Relaxed structures from a DFT study of gaseous Rh(SiH3)(CO)2; name: dicarbonyl(silyl)rhodium

They can include metastable forms and fragments. An ion may have rearranged or come apart. Learned potentials proposed many of the starting structures.

The cation of Rh(SiH3)(CO)2 (2 C, 3 H, 2 O, 1 Rh and 1 Si atoms, charge +1, doublet), relaxed in ωB97X-D3(BJ):
9
pbc="F F F"
Rh 0.182 -0.853 0.897
Si -0.169 0.757 -0.786
H -1.068 0.149 -1.787
H 1.208 0.965 -1.287
H -0.749 1.965 -0.17
C 0.158 -2.206 -0.571
O 0.138 -2.943 -1.412
C 0.159 0.652 2.201
O 0.14 1.513 2.916

The anion of Rh(SiH3)(CO)2 (2 C, 3 H, 2 O, 1 Rh and 1 Si atoms, charge -1, doublet), relaxed in ωB97X-D3(BJ):
9
pbc="F F F"
Rh 0.366 -0.795 0.941
Si -0.073 0.67 -0.765
H -0.999 0.195 -1.858
H 1.146 1.089 -1.555
H -0.681 2.004 -0.41
C 0.253 -2.23 -0.285
O 0.096 -2.996 -1.137
C 0.077 0.573 2.21
O -0.186 1.492 2.861
